Relaxed crystal structures

Li5Tl2 (R-3m), relaxed in PBE:
{"group": "R-3m", "cell": {"a": 4.715, "c": 20.625}, "sites": [["Li", "3a", 0, 0, 0], ["Li", "6c", 0, 0, 0.1458], ["Li", "6c", 0, 0, 0.2872], ["Tl", "6c", 0, 0, 0.4247]]}

SnSb2Te4 (R-3m), relaxed in PBE:
{"group": "R-3m", "cell": {"a": 4.388, "c": 42.689}, "sites": [["Sn", "3a", 0, 0, 0], ["Te", "6c", 0, 0, 0.1303], ["Te", "6c", 0, 0, 0.2885], ["Sb", "6c", 0, 0, 0.4247]]}

CaNd2Te4 (R-3m), relaxed in PBE:
{"group": "R-3m", "cell": {"a": 4.54, "c": 44.488}, "sites": [["Ca", "3a", 0, 0, 0], ["Te", "6c", 0, 0, 0.1236], ["Te", "6c", 0, 0, 0.2922], ["Nd", "6c", 0, 0, 0.421]]}

CaHo2Te4 (R-3m), relaxed in PBE:
{"group": "R-3m", "cell": {"a": 4.407, "c": 44.291}, "sites": [["Ca", "3a", 0, 0, 0], ["Te", "6c", 0, 0, 0.1224], ["Te", "6c", 0, 0, 0.2906], ["Ho", "6c", 0, 0, 0.4208]]}

SrY2Te4 (R-3m), relaxed in PBE:
{"group": "R-3m", "cell": {"a": 4.487, "c": 44.902}, "sites": [["Sr", "3a", 0, 0, 0], ["Te", "6c", 0, 0, 0.123], ["Te", "6c", 0, 0, 0.2878], ["Y", "6c", 0, 0, 0.4226]]}

EuY2Te4 (R-3m), relaxed in PBE:
{"group": "R-3m", "cell": {"a": 4.457, "c": 44.492}, "sites": [["Eu", "3a", 0, 0, 0], ["Te", "6c", 0, 0, 0.123], ["Te", "6c", 0, 0, 0.2891], ["Y", "6c", 0, 0, 0.4218]]}
